Relaxed structures: Fm-3m PbF2(111) on P63mc CdSe(0001)A

4 cells of PbF2(111) on 4 of CdSe(0001)A, with [1-10] along [11-20]; the film is strained by +3.9% and +3.9% in the plane and −3.9% along its normal. The learned potential PET-MAD placed the film on the substrate, for up to three pairs of terminations. DFT then relaxed up to 6 Å on each side of the interface, with the rest of the substrate held and the rest of the film rigid, and the same atoms of each slab alone.

The interface (28 Cd, 48 F, 24 Pb and 28 Se atoms), relaxed in r2SCAN+rVV10:
128
Lattice="8.6569 0 0 -4.3285 7.4971 0 0 0 56" pbc="T T F"
Se 2.164 1.189 6.77
Se -0.056 5.033 6.773
Se 4.388 5.036 6.775
Cd 3.894 2.754 7.849
Cd 2.164 5.75 7.848
Cd 0.44 2.755 7.855
Cd -2.161 6.254 7.859
Se -0.002 2.505 10.447
Se 4.327 2.504 10.445
Se 2.164 6.253 10.443
Se -2.165 6.254 10.517
Cd 2.163 1.253 11.338
Cd 6.491 1.254 11.331
Cd -0.002 5.006 11.337
Cd 4.331 5.004 11.337
Se 2.164 1.25 13.986
Se 6.493 1.25 13.986
Se 0 4.998 13.986
Se 4.329 4.998 13.986
Cd 0 2.499 14.858
Cd 4.329 2.499 14.858
Cd -2.164 6.248 14.858
Cd 2.164 6.248 14.858
Se 0 2.499 17.511
Se 4.329 2.499 17.511
Se -2.164 6.248 17.511
Se 2.164 6.248 17.511
Cd 2.164 1.25 18.382
Cd 6.493 1.25 18.382
Cd 0 4.998 18.382
Cd 4.329 4.998 18.382
Se 2.164 1.25 21.035
Se 6.493 1.25 21.035
Se 0 4.998 21.035
Se 4.329 4.998 21.035
Cd 0 2.499 21.907
Cd 4.329 2.499 21.907
Cd -2.164 6.248 21.907
Cd 2.164 6.248 21.907
Se 0 2.499 24.559
Se 4.329 2.499 24.559
Se -2.164 6.248 24.559
Se 2.164 6.248 24.559
Cd 6.501 1.249 25.295
Cd 4.326 5.014 25.419
Cd -0.003 4.994 25.455
Cd 2.154 1.253 25.558
Se 6.498 1.097 27.883
Se -0.036 4.908 28.126
Se 4.334 5.056 28.055
Se 2.084 1.365 28.253
Cd 4.418 2.475 28.797
Cd 2.119 6.183 28.837
Cd -2.14 6.281 28.91
Cd -0.318 2.477 29.194
Se 6.049 3.198 30.735
F 1.964 6.469 31.028
F -1.707 6.53 31.064
F 0.311 2.046 31.298
Pb -0.009 5.145 32.303
Pb 2.26 1.204 32.414
Pb 6.63 0.996 32.483
Pb 4.518 4.801 32.622
F 2.272 3.607 33.061
F 0.185 7.348 33.059
F -3.898 7.494 33.156
F -1.999 5.127 33.501
F 5.085 2.762 33.642
F 0.421 5.051 34.65
F 2.335 1.183 34.786
F 6.707 1.085 35.008
F 4.378 4.96 35.056
Pb 6.434 3.61 35.614
Pb 2.25 3.679 35.628
Pb -4.14 7.44 35.714
Pb 0.163 7.389 35.677
F 0.155 2.424 36.43
F 4.483 2.424 36.43
F -2.01 6.172 36.43
F 2.319 6.172 36.43
F -2.008 3.673 38.166
F 2.32 3.673 38.166
F -4.173 7.421 38.166
F 0.156 7.421 38.166
Pb 0.155 2.425 38.933
Pb 4.483 2.425 38.933
Pb -2.009 6.174 38.933
Pb 2.319 6.174 38.933
F 2.319 1.174 39.699
F 6.647 1.174 39.699
F 0.154 4.923 39.699
F 4.483 4.923 39.699
F 0.156 2.423 41.435
F 4.484 2.423 41.435
F -2.008 6.172 41.435
F 2.32 6.172 41.435
Pb 2.319 1.176 42.202
Pb 6.648 1.176 42.202
Pb 0.155 4.924 42.202
Pb 4.483 4.924 42.202
F -2.01 3.673 42.969
F 2.319 3.673 42.969
F -4.174 7.422 42.969
F 0.155 7.422 42.969
F 2.32 1.174 44.704
F 6.649 1.174 44.704
F 0.156 4.922 44.704
F 4.484 4.922 44.704
Pb -2.016 3.68 45.496
Pb 2.312 3.68 45.496
Pb -4.18 7.429 45.496
Pb 0.148 7.429 45.496
F 0.156 2.427 46.368
F 4.484 2.427 46.368
F -2.009 6.176 46.368
F 2.32 6.176 46.368
F -1.993 3.682 47.894
F 2.335 3.682 47.894
F -4.158 7.431 47.894
F 0.171 7.431 47.894
Pb 0.136 2.426 48.737
Pb 4.464 2.426 48.737
Pb -2.029 6.175 48.737
Pb 2.3 6.175 48.737
F 2.333 1.186 49.189
F 6.661 1.186 49.189
F 0.168 4.935 49.189
F 4.497 4.935 49.189

The strained slab of Fm-3m PbF2(111) alone (48 F and 24 Pb atoms), relaxed in r2SCAN+rVV10:
72
Lattice="8.6569 0 0 -4.3285 7.4971 0 0 0 30.72" pbc="T T F"
F 0.173 2.424 6.792
F 4.5 2.425 6.795
F -1.993 6.172 6.792
F 2.336 6.172 6.793
Pb 2.294 1.169 7.225
Pb 6.624 1.164 7.226
Pb 0.131 4.916 7.222
Pb 4.463 4.915 7.225
F -1.986 3.675 8.047
F 2.342 3.672 8.047
F -4.15 7.423 8.05
F 0.18 7.42 8.047
F 2.317 1.172 9.58
F 6.645 1.171 9.581
F 0.154 4.92 9.577
F 4.481 4.92 9.579
Pb -2.01 3.672 10.442
Pb 2.318 3.673 10.442
Pb -4.175 7.42 10.444
Pb 0.154 7.42 10.442
F 0.154 2.422 11.222
F 4.483 2.422 11.222
F -2.01 6.171 11.222
F 2.318 6.171 11.222
F -2.009 3.671 12.958
F 2.32 3.671 12.958
F -4.173 7.42 12.958
F 0.156 7.42 12.958
Pb 0.155 2.424 13.725
Pb 4.483 2.424 13.725
Pb -2.01 6.172 13.725
Pb 2.319 6.172 13.725
F 2.318 1.173 14.492
F 6.647 1.173 14.492
F 0.154 4.921 14.492
F 4.483 4.921 14.492
F 0.155 2.422 16.227
F 4.484 2.422 16.227
F -2.009 6.17 16.227
F 2.32 6.17 16.227
Pb 2.319 1.174 16.995
Pb 6.647 1.174 16.995
Pb 0.155 4.923 16.995
Pb 4.483 4.923 16.995
F -2.01 3.671 17.761
F 2.318 3.671 17.761
F -4.174 7.42 17.761
F 0.154 7.42 17.761
F 2.32 1.172 19.497
F 6.648 1.172 19.497
F 0.156 4.921 19.497
F 4.484 4.921 19.497
Pb -2.016 3.678 20.289
Pb 2.312 3.678 20.289
Pb -4.181 7.427 20.289
Pb 0.148 7.427 20.289
F 0.155 2.425 21.16
F 4.484 2.425 21.16
F -2.009 6.174 21.16
F 2.32 6.174 21.16
F -1.994 3.68 22.686
F 2.335 3.68 22.686
F -4.158 7.429 22.686
F 0.171 7.429 22.686
Pb 0.135 2.425 23.53
Pb 4.464 2.425 23.53
Pb -2.029 6.173 23.53
Pb 2.3 6.173 23.53
F 2.332 1.185 23.981
F 6.661 1.185 23.981
F 0.168 4.933 23.981
F 4.496 4.933 23.981
